Relaxed structures from a DFT study of the bcc W(110) / fcc Al(111) junction

They can include metastable forms and reference structures, such as a clean host or a free molecule. Learned potentials proposed many of the starting structures, and made any amorphous part.

The stack (Al74W70), relaxed in r2SCAN under constraints:
144
Lattice="8.3536 0 0 1.4685 12.153 0 0 0 34" pbc="T T F"
W 1.544 0.434 6.5
W 4.632 1.302 6.5
W 7.721 2.17 6.5
W 2.456 3.038 6.5
W 5.544 3.906 6.5
W 8.632 4.774 6.5
W 3.367 5.642 6.5
W 6.455 6.511 6.5
W 1.19 7.379 6.5
W 4.278 8.247 6.5
W 7.367 9.115 6.5
W 2.101 9.983 6.5
W 5.19 10.851 6.5
W 8.278 11.719 6.5
W 0 0 8.722
W 3.088 0.868 8.722
W 6.177 1.736 8.722
W 0.911 2.604 8.722
W 4 3.472 8.722
W 7.088 4.34 8.722
W 1.823 5.208 8.722
W 4.911 6.076 8.722
W 7.999 6.945 8.722
W 2.734 7.813 8.722
W 5.822 8.681 8.722
W 8.911 9.549 8.722
W 3.645 10.417 8.722
W 6.734 11.285 8.722
W 1.547 0.432 10.952
W 4.633 1.302 10.954
W 7.72 2.169 10.951
W 2.457 3.038 10.952
W 5.542 3.907 10.954
W 8.631 4.774 10.952
W 3.367 5.643 10.955
W 6.453 6.512 10.956
W 1.19 7.378 10.954
W 4.279 8.247 10.956
W 7.365 9.115 10.955
W 2.103 9.981 10.954
W 5.19 10.851 10.956
W 8.277 11.718 10.953
W 3.097 0.867 13.168
W 6.174 1.738 13.166
W 0.911 2.599 13.154
W 4.002 3.473 13.169
W 7.08 4.342 13.164
W 1.82 5.205 13.16
W 4.907 6.079 13.174
W 7.991 6.944 13.163
W 2.736 7.81 13.168
W 5.819 8.683 13.176
W 8.909 9.545 13.16
W 3.654 10.415 13.17
W 6.733 11.287 13.172
W 1.471 12.147 13.155
W 7.729 2.168 15.349
W 1.544 0.427 15.355
W 4.655 1.327 15.395
W 2.437 3.029 15.358
W 5.545 3.927 15.389
W 8.62 4.765 15.351
W 3.336 5.636 15.378
W 6.446 6.526 15.387
W 1.177 7.368 15.357
W 4.265 8.252 15.398
W 7.373 9.126 15.376
W 2.101 9.976 15.36
W 5.207 10.871 15.403
W 8.298 11.725 15.36
Al 8.32 0.215 17.506
Al 3.01 1.011 17.46
Al 6.212 2.148 17.526
Al 0.813 2.805 17.507
Al 3.866 3.644 17.459
Al 7.052 4.748 17.519
Al 1.656 5.404 17.52
Al 4.768 6.294 17.485
Al 7.939 7.294 17.509
Al 2.591 7.985 17.512
Al 5.768 8.965 17.501
Al 8.867 9.821 17.503
Al 3.564 10.563 17.488
Al 6.772 11.652 17.519
Al 4.157 8.716 19.834
Al 8.294 1.433 19.943
Al 8.353 6.245 19.94
Al 2.808 6.292 19.882
Al 1.36 8.722 19.926
Al 6.959 8.683 19.926
Al 5.516 11.119 19.871
Al 8.33 11.14 19.903
Al 2.709 1.427 20.043
Al 5.488 1.364 19.97
Al 6.935 3.791 19.988
Al 1.392 3.861 19.951
Al 5.583 6.244 19.996
Al 2.733 11.173 19.971
Al 4.159 3.829 20.056
Al 5.553 9.513 22.247
Al 1.326 2.238 22.318
Al 4.128 2.216 22.321
Al 6.9 2.212 22.299
Al 2.749 4.681 22.3
Al 5.55 4.659 22.314
Al 8.325 4.657 22.283
Al 1.384 7.086 22.254
Al 4.157 7.104 22.261
Al 6.956 7.09 22.287
Al 2.781 9.508 22.256
Al 8.345 9.515 22.278
Al 4.181 11.931 22.29
Al 6.953 11.926 22.278
Al 9.737 11.948 22.3
Al 1.334 0.613 24.602
Al 4.118 0.613 24.602
Al 6.903 0.613 24.602
Al 2.741 3.044 24.602
Al 5.526 3.044 24.602
Al 8.31 3.044 24.602
Al 1.364 5.474 24.602
Al 4.149 5.474 24.602
Al 6.933 5.474 24.602
Al 2.772 7.905 24.602
Al 5.556 7.905 24.602
Al 8.341 7.905 24.602
Al 1.395 10.335 24.602
Al 4.179 10.335 24.602
Al 6.964 10.335 24.602
Al 2.729 1.426 26.927
Al 5.514 1.426 26.927
Al 8.298 1.426 26.927
Al 1.352 3.857 26.927
Al 4.137 3.857 26.927
Al 6.921 3.857 26.927
Al 2.76 6.287 26.927
Al 5.544 6.287 26.927
Al 8.329 6.287 26.927
Al 1.383 8.718 26.927
Al 4.167 8.718 26.927
Al 6.952 8.718 26.927
Al 2.79 11.148 26.927
Al 5.575 11.148 26.927
Al 8.359 11.148 26.927

The stack (Al74W70), relaxed in r2SCAN under constraints:
144
Lattice="8.3536 0 0 1.4685 12.153 0 0 0 34" pbc="T T F"
W 1.544 0.434 6.5
W 4.632 1.302 6.5
W 7.721 2.17 6.5
W 2.456 3.038 6.5
W 5.544 3.906 6.5
W 8.632 4.774 6.5
W 3.367 5.642 6.5
W 6.455 6.511 6.5
W 1.19 7.379 6.5
W 4.278 8.247 6.5
W 7.367 9.115 6.5
W 2.101 9.983 6.5
W 5.19 10.851 6.5
W 8.278 11.719 6.5
W 0 0 8.722
W 3.088 0.868 8.722
W 6.177 1.736 8.722
W 0.911 2.604 8.722
W 4 3.472 8.722
W 7.088 4.34 8.722
W 1.823 5.208 8.722
W 4.911 6.076 8.722
W 7.999 6.945 8.722
W 2.734 7.813 8.722
W 5.822 8.681 8.722
W 8.911 9.549 8.722
W 3.645 10.417 8.722
W 6.734 11.285 8.722
W 1.544 0.435 10.954
W 4.632 1.301 10.957
W 7.719 2.171 10.955
W 2.457 3.038 10.955
W 5.544 3.905 10.957
W 8.631 4.774 10.954
W 3.369 5.641 10.955
W 6.455 6.509 10.955
W 1.189 7.379 10.951
W 4.28 8.246 10.954
W 7.365 9.115 10.953
W 2.1 9.984 10.951
W 5.19 10.851 10.955
W 8.275 11.72 10.954
W 8.347 0.004 13.16
W 3.091 0.868 13.171
W 6.171 1.735 13.175
W 0.912 2.606 13.162
W 4.007 3.469 13.175
W 7.087 4.34 13.171
W 1.829 5.209 13.16
W 4.917 6.072 13.173
W 7.997 6.946 13.164
W 2.738 7.813 13.158
W 5.821 8.677 13.172
W 8.904 9.552 13.159
W 3.646 10.418 13.162
W 6.726 11.283 13.174
W 1.205 7.39 15.346
W 2.093 9.987 15.345
W 1.531 0.432 15.358
W 4.621 1.283 15.404
W 7.73 2.175 15.369
W 2.454 3.033 15.37
W 5.56 3.896 15.404
W 8.657 4.787 15.358
W 3.367 5.632 15.371
W 6.475 6.505 15.391
W 4.261 8.23 15.372
W 7.366 9.109 15.379
W 5.16 10.829 15.388
W 8.269 11.715 15.376
Al 3.058 0.587 17.517
Al 6.261 1.617 17.491
Al 0.965 2.404 17.507
Al 4.041 3.193 17.501
Al 7.254 4.257 17.504
Al 1.899 4.936 17.525
Al 4.977 5.808 17.476
Al 8.16 6.871 17.5
Al 2.764 7.511 17.524
Al 5.847 8.45 17.464
Al 8.987 9.469 17.484
Al 3.6 10.124 17.526
Al 6.742 11.111 17.48
Al 1.505 12.029 17.488
Al 4.649 1.336 19.821
Al 1.875 1.319 19.939
Al 7.465 1.291 19.915
Al 0.459 3.744 19.892
Al 5.999 3.754 19.866
Al 1.849 6.203 19.932
Al 4.736 11.069 19.878
Al 3.234 3.785 19.973
Al 4.639 6.227 20.036
Al 7.406 6.167 19.964
Al 3.288 8.64 19.953
Al 8.847 8.589 19.994
Al 1.948 11.016 19.95
Al 7.531 11.036 20.004
Al 6.079 8.64 20.061
Al 7.424 2.94 22.239
Al 0.461 0.513 22.282
Al 3.255 0.516 22.263
Al 6.027 0.53 22.259
Al 1.85 2.943 22.273
Al 4.646 2.931 22.256
Al 6.046 5.347 22.291
Al 3.25 5.372 22.293
Al 8.831 5.358 22.267
Al 1.9 7.795 22.296
Al 4.669 7.813 22.314
Al 7.464 7.783 22.319
Al 3.321 10.24 22.291
Al 8.884 10.228 22.312
Al 6.09 10.257 22.3
Al 0.461 2.12 24.599
Al 3.245 2.12 24.599
Al 6.03 2.12 24.599
Al 1.868 4.55 24.599
Al 4.653 4.55 24.599
Al 7.437 4.55 24.599
Al 3.276 6.981 24.599
Al 6.06 6.981 24.599
Al 8.845 6.981 24.599
Al 1.899 9.412 24.599
Al 4.683 9.412 24.599
Al 7.468 9.412 24.599
Al 3.306 11.842 24.599
Al 6.091 11.842 24.599
Al 8.875 11.842 24.599
Al 1.85 1.307 26.923
Al 4.634 1.307 26.923
Al 7.419 1.307 26.923
Al 0.473 3.738 26.923
Al 3.257 3.738 26.923
Al 6.042 3.738 26.923
Al 1.88 6.168 26.923
Al 4.665 6.168 26.923
Al 7.449 6.168 26.923
Al 3.288 8.599 26.923
Al 6.072 8.599 26.923
Al 8.857 8.599 26.923
Al 1.911 11.029 26.923
Al 4.695 11.029 26.923
Al 7.48 11.029 26.923

The stack (Al74W70), relaxed in r2SCAN under constraints:
144
Lattice="8.3536 0 0 1.4685 12.153 0 0 0 34" pbc="T T F"
W 1.544 0.434 6.5
W 4.632 1.302 6.5
W 7.721 2.17 6.5
W 2.456 3.038 6.5
W 5.544 3.906 6.5
W 8.632 4.774 6.5
W 3.367 5.642 6.5
W 6.455 6.511 6.5
W 1.19 7.379 6.5
W 4.278 8.247 6.5
W 7.367 9.115 6.5
W 2.101 9.983 6.5
W 5.19 10.851 6.5
W 8.278 11.719 6.5
W 0 0 8.722
W 3.088 0.868 8.722
W 6.177 1.736 8.722
W 0.911 2.604 8.722
W 4 3.472 8.722
W 7.088 4.34 8.722
W 1.823 5.208 8.722
W 4.911 6.076 8.722
W 7.999 6.945 8.722
W 2.734 7.813 8.722
W 5.822 8.681 8.722
W 8.911 9.549 8.722
W 3.645 10.417 8.722
W 6.734 11.285 8.722
W 1.542 0.436 10.954
W 4.634 1.303 10.954
W 7.72 2.17 10.957
W 2.455 3.04 10.954
W 5.546 3.906 10.956
W 8.632 4.774 10.955
W 3.368 5.643 10.953
W 6.458 6.51 10.955
W 1.19 7.378 10.953
W 4.28 8.248 10.951
W 7.367 9.115 10.954
W 2.099 9.984 10.952
W 5.191 10.852 10.952
W 8.277 11.72 10.955
W 8.344 0.002 13.17
W 3.087 0.873 13.158
W 6.18 1.734 13.175
W 0.906 2.606 13.171
W 4.005 3.475 13.162
W 7.094 4.338 13.175
W 1.823 5.21 13.165
W 4.92 6.077 13.163
W 8.002 6.944 13.171
W 2.735 7.817 13.157
W 5.828 8.68 13.164
W 8.905 9.55 13.167
W 3.643 10.423 13.155
W 6.735 11.284 13.169
W 4.276 8.252 15.349
W 1.546 0.44 15.361
W 4.618 1.295 15.366
W 7.718 2.156 15.405
W 2.467 3.046 15.361
W 5.55 3.897 15.377
W 8.655 4.776 15.39
W 3.381 5.652 15.354
W 6.464 6.497 15.384
W 1.213 7.388 15.367
W 7.354 9.095 15.39
W 2.108 9.991 15.356
W 5.17 10.849 15.355
W 8.254 11.696 15.401
Al 3.126 0.65 17.508
Al 6.168 1.399 17.512
Al 1.021 2.459 17.5
Al 4.071 3.192 17.503
Al 7.187 4.084 17.497
Al 1.98 5.025 17.52
Al 4.978 5.723 17.502
Al 8.148 6.754 17.479
Al 2.86 7.613 17.515
Al 5.822 8.286 17.51
Al 9.012 9.407 17.458
Al 3.689 10.221 17.509
Al 6.674 10.894 17.524
Al 1.538 12.03 17.471
Al 1.975 1.743 19.949
Al 4.744 1.786 19.894
Al 7.56 1.772 19.852
Al 0.552 4.178 19.852
Al 3.336 4.208 19.939
Al 6.106 4.232 19.944
Al 1.932 6.594 19.915
Al 4.816 11.47 19.907
Al 7.621 11.526 19.944
Al 7.51 6.642 20.027
Al 4.735 6.666 19.978
Al 3.368 9.023 19.95
Al 6.176 9.102 20.005
Al 2.036 11.458 20.004
Al 8.945 9.047 20.052
Al 1.955 0.156 22.279
Al 4.727 0.165 22.261
Al 7.519 0.177 22.281
Al 0.561 2.593 22.261
Al 3.351 2.583 22.271
Al 6.135 2.58 22.253
Al 1.949 5.015 22.28
Al 4.741 5.013 22.291
Al 7.531 5 22.283
Al 3.352 7.448 22.301
Al 8.937 7.437 22.309
Al 6.144 7.455 22.317
Al 2.005 9.879 22.306
Al 4.773 9.891 22.292
Al 7.568 9.902 22.313
Al 0.553 0.981 24.603
Al 3.337 0.981 24.603
Al 6.122 0.981 24.603
Al 1.96 3.412 24.603
Al 4.745 3.412 24.603
Al 7.529 3.412 24.603
Al 3.368 5.842 24.603
Al 6.152 5.842 24.603
Al 8.937 5.842 24.603
Al 1.991 8.273 24.603
Al 4.775 8.273 24.603
Al 7.56 8.273 24.603
Al 3.398 10.704 24.603
Al 6.183 10.704 24.603
Al 8.967 10.704 24.603
Al 1.948 1.794 26.927
Al 4.733 1.794 26.927
Al 7.517 1.794 26.927
Al 0.571 4.225 26.927
Al 3.356 4.225 26.927
Al 6.14 4.225 26.927
Al 1.979 6.655 26.927
Al 4.763 6.655 26.927
Al 7.548 6.655 26.927
Al 3.386 9.086 26.927
Al 6.171 9.086 26.927
Al 8.955 9.086 26.927
Al 2.009 11.516 26.927
Al 4.794 11.516 26.927
Al 7.578 11.516 26.927

The stack (Al73W70), relaxed in r2SCAN under constraints:
143
Lattice="8.3536 0 0 1.4685 12.153 0 0 0 34" pbc="T T F"
W 1.544 0.434 6.5
W 4.632 1.302 6.5
W 7.721 2.17 6.5
W 2.456 3.038 6.5
W 5.544 3.906 6.5
W 8.632 4.774 6.5
W 3.367 5.642 6.5
W 6.455 6.511 6.5
W 1.19 7.379 6.5
W 4.278 8.247 6.5
W 7.367 9.115 6.5
W 2.101 9.983 6.5
W 5.19 10.851 6.5
W 8.278 11.719 6.5
W 0 0 8.722
W 3.088 0.868 8.722
W 6.177 1.736 8.722
W 0.911 2.604 8.722
W 4 3.472 8.722
W 7.088 4.34 8.722
W 1.823 5.208 8.722
W 4.911 6.076 8.722
W 7.999 6.945 8.722
W 2.734 7.813 8.722
W 5.822 8.681 8.722
W 8.911 9.549 8.722
W 3.645 10.417 8.722
W 6.734 11.285 8.722
W 3.37 5.641 10.949
W 1.188 7.378 10.949
W 4.282 8.248 10.948
W 1.542 0.439 10.955
W 4.634 1.302 10.955
W 7.722 2.172 10.959
W 2.457 3.037 10.958
W 5.546 3.905 10.957
W 8.632 4.77 10.954
W 6.46 6.508 10.954
W 7.369 9.114 10.953
W 2.099 9.987 10.95
W 5.191 10.852 10.951
W 8.279 11.72 10.955
W 2.734 7.817 13.14
W 8.354 0.008 13.175
W 3.087 0.869 13.169
W 6.182 1.734 13.17
W 0.919 2.608 13.19
W 4.006 3.47 13.168
W 7.085 4.336 13.187
W 1.821 5.208 13.151
W 4.926 6.077 13.158
W 7.994 6.941 13.174
W 5.831 8.677 13.165
W 8.903 9.549 13.163
W 3.645 10.424 13.154
W 6.734 11.279 13.165
W 3.374 5.652 15.307
W 1.221 7.392 15.342
W 4.274 8.251 15.326
W 2.11 9.99 15.341
W 1.535 0.449 15.399
W 4.624 1.292 15.353
W 7.697 2.176 15.411
W 2.493 3.052 15.391
W 5.539 3.907 15.395
W 8.672 4.784 15.379
W 6.465 6.505 15.426
W 7.363 9.106 15.405
W 5.165 10.837 15.359
W 8.262 11.705 15.372
Al 8.185 0.257 17.503
Al 3.111 1.116 17.521
Al 5.916 2.041 17.518
Al 0.9 2.72 17.498
Al 7.173 4.525 17.493
Al 1.959 5.192 17.478
Al 4.777 5.713 17.491
Al 8.157 7.136 17.505
Al 2.787 7.848 17.479
Al 5.71 8.508 17.483
Al 8.96 9.778 17.483
Al 3.554 10.58 17.504
Al 6.62 11.302 17.475
Al 5.905 4.159 19.849
Al 1.791 1.739 19.928
Al 4.558 1.736 19.932
Al 7.365 1.727 19.86
Al 3.164 4.17 19.877
Al 8.73 4.172 19.862
Al 1.773 6.614 19.87
Al 3.216 9.071 19.908
Al 1.858 11.441 19.941
Al 4.652 11.495 19.878
Al 7.319 6.577 19.952
Al 4.559 6.65 19.951
Al 8.769 8.998 19.998
Al 6.002 9.065 20.029
Al 7.442 11.456 19.987
Al 1.77 3.358 22.232
Al 7.339 3.352 22.216
Al 3.167 5.777 22.22
Al 8.744 5.767 22.24
Al 0.37 0.931 22.253
Al 3.158 0.921 22.268
Al 5.949 0.937 22.258
Al 4.556 3.351 22.271
Al 5.948 5.764 22.259
Al 1.816 8.196 22.271
Al 4.582 8.213 22.275
Al 7.371 8.195 22.293
Al 3.232 10.645 22.274
Al 8.797 10.64 22.287
Al 6.006 10.662 22.288
Al 1.754 0.097 24.579
Al 4.538 0.097 24.579
Al 7.323 0.097 24.579
Al 0.377 2.527 24.579
Al 3.161 2.527 24.579
Al 5.946 2.527 24.579
Al 1.784 4.958 24.579
Al 4.569 4.958 24.579
Al 7.353 4.958 24.579
Al 3.192 7.388 24.579
Al 5.976 7.388 24.579
Al 8.761 7.388 24.579
Al 1.815 9.819 24.579
Al 4.599 9.819 24.579
Al 7.384 9.819 24.579
Al 1.766 1.714 26.903
Al 4.55 1.714 26.903
Al 7.335 1.714 26.903
Al 3.173 4.145 26.903
Al 5.958 4.145 26.903
Al 8.743 4.145 26.903
Al 1.796 6.575 26.903
Al 4.581 6.575 26.903
Al 7.365 6.575 26.903
Al 3.204 9.006 26.903
Al 5.988 9.006 26.903
Al 8.773 9.006 26.903
Al 1.827 11.437 26.903
Al 4.611 11.437 26.903
Al 7.396 11.437 26.903

The stack (Al72W70), relaxed in r2SCAN under constraints:
142
Lattice="8.3536 0 0 1.4685 12.153 0 0 0 34" pbc="T T F"
W 1.544 0.434 6.5
W 4.632 1.302 6.5
W 7.721 2.17 6.5
W 2.456 3.038 6.5
W 5.544 3.906 6.5
W 8.632 4.774 6.5
W 3.367 5.642 6.5
W 6.455 6.511 6.5
W 1.19 7.379 6.5
W 4.278 8.247 6.5
W 7.367 9.115 6.5
W 2.101 9.983 6.5
W 5.19 10.851 6.5
W 8.278 11.719 6.5
W 0 0 8.722
W 3.088 0.868 8.722
W 6.177 1.736 8.722
W 0.911 2.604 8.722
W 4 3.472 8.722
W 7.088 4.34 8.722
W 1.823 5.208 8.722
W 4.911 6.076 8.722
W 7.999 6.945 8.722
W 2.734 7.813 8.722
W 5.822 8.681 8.722
W 8.911 9.549 8.722
W 3.645 10.417 8.722
W 6.734 11.285 8.722
W 4.63 1.307 10.949
W 4.276 8.245 10.949
W 7.37 9.113 10.949
W 5.187 10.854 10.946
W 8.281 11.719 10.949
W 1.543 0.436 10.952
W 7.723 2.169 10.952
W 2.454 3.043 10.956
W 5.542 3.908 10.953
W 8.635 4.774 10.955
W 3.367 5.644 10.959
W 6.456 6.509 10.954
W 1.191 7.374 10.957
W 2.102 9.98 10.951
W 5.823 8.686 13.143
W 6.736 11.29 13.145
W 3.081 0.878 13.161
W 6.175 1.735 13.156
W 0.917 2.606 13.173
W 4.001 3.477 13.179
W 7.093 4.334 13.161
W 1.834 5.209 13.19
W 4.913 6.079 13.172
W 8.006 6.939 13.175
W 2.724 7.811 13.18
W 8.914 9.545 13.172
W 3.632 10.417 13.158
W 1.467 12.147 13.167
W 4.314 8.267 15.338
W 7.357 9.108 15.349
W 5.194 10.877 15.312
W 1.545 0.434 15.376
W 4.617 1.307 15.353
W 7.697 2.134 15.354
W 2.446 3.052 15.417
W 5.56 3.914 15.369
W 8.608 4.759 15.378
W 3.393 5.662 15.408
W 6.468 6.519 15.353
W 1.194 7.363 15.415
W 2.115 9.978 15.407
W 8.253 11.704 15.365
Al 3.047 1.112 17.511
Al 6.096 1.759 17.48
Al 0.673 2.779 17.5
Al 4.052 3.83 17.523
Al 6.92 4.978 17.515
Al 1.673 5.385 17.498
Al 2.962 7.78 17.492
Al 5.935 8.138 17.495
Al 8.905 9.197 17.468
Al 3.826 10.454 17.489
Al 6.7 11.027 17.474
Al 9.793 12.072 17.454
Al 8.531 4.637 19.817
Al 1.529 7.115 19.787
Al 7.121 7.054 19.8
Al 4.354 2.231 19.852
Al 7.159 2.229 19.91
Al 5.717 4.63 19.922
Al 2.949 4.671 19.908
Al 4.352 7.076 19.881
Al 2.952 9.512 19.891
Al 5.757 9.537 19.855
Al 4.405 11.946 19.904
Al 7.199 11.99 19.925
Al 1.59 2.202 19.954
Al 8.521 9.542 20.018
Al 1.626 11.944 20.055
Al 1.548 3.846 22.228
Al 4.336 3.836 22.248
Al 7.129 3.839 22.238
Al 2.948 6.272 22.209
Al 5.753 6.266 22.219
Al 8.525 6.256 22.219
Al 1.576 8.671 22.243
Al 4.362 8.685 22.204
Al 7.127 8.674 22.227
Al 5.783 11.115 22.236
Al 2.952 1.401 22.261
Al 5.723 1.414 22.252
Al 8.509 1.421 22.272
Al 3.008 11.105 22.277
Al 8.55 11.13 22.288
Al 1.532 0.579 24.561
Al 4.316 0.579 24.561
Al 7.101 0.579 24.561
Al 2.939 3.009 24.561
Al 5.724 3.009 24.561
Al 8.508 3.009 24.561
Al 1.562 5.44 24.561
Al 4.347 5.44 24.561
Al 7.131 5.44 24.561
Al 2.97 7.87 24.561
Al 5.754 7.87 24.561
Al 8.539 7.87 24.561
Al 1.593 10.301 24.561
Al 4.377 10.301 24.561
Al 7.162 10.301 24.561
Al 1.544 2.196 26.886
Al 4.329 2.196 26.886
Al 7.113 2.196 26.886
Al 2.951 4.627 26.886
Al 5.736 4.627 26.886
Al 8.521 4.627 26.886
Al 1.574 7.057 26.886
Al 4.359 7.057 26.886
Al 7.144 7.057 26.886
Al 2.982 9.488 26.886
Al 5.767 9.488 26.886
Al 8.551 9.488 26.886
Al 1.605 11.919 26.886
Al 4.39 11.919 26.886
Al 7.174 11.919 26.886

The stack (Al72W70), relaxed in r2SCAN under constraints:
142
Lattice="8.3536 0 0 1.4685 12.153 0 0 0 34" pbc="T T F"
W 1.544 0.434 6.5
W 4.632 1.302 6.5
W 7.721 2.17 6.5
W 2.456 3.038 6.5
W 5.544 3.906 6.5
W 8.632 4.774 6.5
W 3.367 5.642 6.5
W 6.455 6.511 6.5
W 1.19 7.379 6.5
W 4.278 8.247 6.5
W 7.367 9.115 6.5
W 2.101 9.983 6.5
W 5.19 10.851 6.5
W 8.278 11.719 6.5
W 0 0 8.722
W 3.088 0.868 8.722
W 6.177 1.736 8.722
W 0.911 2.604 8.722
W 4 3.472 8.722
W 7.088 4.34 8.722
W 1.823 5.208 8.722
W 4.911 6.076 8.722
W 7.999 6.945 8.722
W 2.734 7.813 8.722
W 5.822 8.681 8.722
W 8.911 9.549 8.722
W 3.645 10.417 8.722
W 6.734 11.285 8.722
W 4.629 1.304 10.948
W 4.28 8.249 10.95
W 5.186 10.85 10.949
W 1.542 0.434 10.953
W 7.722 2.17 10.952
W 2.453 3.04 10.955
W 5.543 3.908 10.951
W 8.634 4.775 10.955
W 3.368 5.642 10.955
W 6.454 6.511 10.954
W 1.19 7.375 10.952
W 7.371 9.112 10.954
W 2.099 9.983 10.955
W 8.278 11.718 10.95
W 6.175 1.737 13.149
W 6.729 11.282 13.15
W 8.351 -0.001 13.167
W 3.073 0.87 13.164
W 0.912 2.606 13.178
W 3.995 3.475 13.164
W 7.096 4.34 13.162
W 1.833 5.207 13.183
W 4.918 6.079 13.169
W 7.996 6.937 13.178
W 2.736 7.813 13.154
W 5.834 8.685 13.166
W 8.913 9.544 13.176
W 3.629 10.419 13.174
W 4.61 1.302 15.328
W 5.544 3.909 15.339
W 1.233 7.375 15.348
W 4.275 8.261 15.326
W 5.206 10.863 15.349
W 8.246 11.707 15.336
W 1.536 0.433 15.399
W 7.69 2.155 15.361
W 2.451 3.049 15.407
W 8.617 4.763 15.397
W 3.412 5.657 15.386
W 6.459 6.519 15.396
W 7.38 9.103 15.402
W 2.079 9.982 15.406
Al 9.717 12.009 17.445
Al 3.119 1.073 17.506
Al 6.067 1.665 17.468
Al 0.744 2.685 17.491
Al 4.076 3.785 17.515
Al 6.91 4.607 17.49
Al 1.791 5.322 17.488
Al 8.147 7.296 17.478
Al 2.756 7.95 17.477
Al 5.69 8.31 17.502
Al 3.76 10.539 17.497
Al 6.837 10.926 17.49
Al 8.487 4.662 19.796
Al 1.475 7.096 19.821
Al 4.27 7.107 19.83
Al 8.468 9.539 19.844
Al 4.32 2.244 19.856
Al 7.125 2.259 19.879
Al 2.924 4.667 19.911
Al 5.676 4.664 19.926
Al 7.024 7.088 19.88
Al 2.877 9.533 19.871
Al 5.694 9.576 19.881
Al 4.357 11.972 19.914
Al 7.158 12.008 19.908
Al 1.551 2.227 19.974
Al 1.58 11.959 20.037
Al 5.678 1.426 22.243
Al 4.287 3.847 22.245
Al 1.497 3.868 22.227
Al 7.079 3.853 22.22
Al 2.892 6.289 22.204
Al 5.683 6.289 22.244
Al 8.468 6.272 22.199
Al 1.512 8.693 22.225
Al 4.304 8.706 22.186
Al 7.088 8.707 22.198
Al 5.726 11.136 22.231
Al 8.492 11.126 22.243
Al 2.9 1.418 22.258
Al 8.45 1.431 22.263
Al 2.949 11.119 22.265
Al 1.481 0.597 24.548
Al 4.265 0.597 24.548
Al 7.05 0.597 24.548
Al 2.888 3.028 24.548
Al 5.673 3.028 24.548
Al 8.457 3.028 24.548
Al 1.511 5.458 24.548
Al 4.296 5.458 24.548
Al 7.08 5.458 24.548
Al 2.919 7.889 24.548
Al 5.703 7.889 24.548
Al 8.488 7.889 24.548
Al 1.542 10.319 24.548
Al 4.326 10.319 24.548
Al 7.111 10.319 24.548
Al 1.493 2.215 26.872
Al 4.277 2.215 26.872
Al 7.062 2.215 26.872
Al 2.9 4.645 26.872
Al 5.685 4.645 26.872
Al 8.469 4.645 26.872
Al 1.523 7.076 26.872
Al 4.308 7.076 26.872
Al 7.092 7.076 26.872
Al 2.931 9.506 26.872
Al 5.715 9.506 26.872
Al 8.5 9.506 26.872
Al 1.554 11.937 26.872
Al 4.338 11.937 26.872
Al 7.123 11.937 26.872
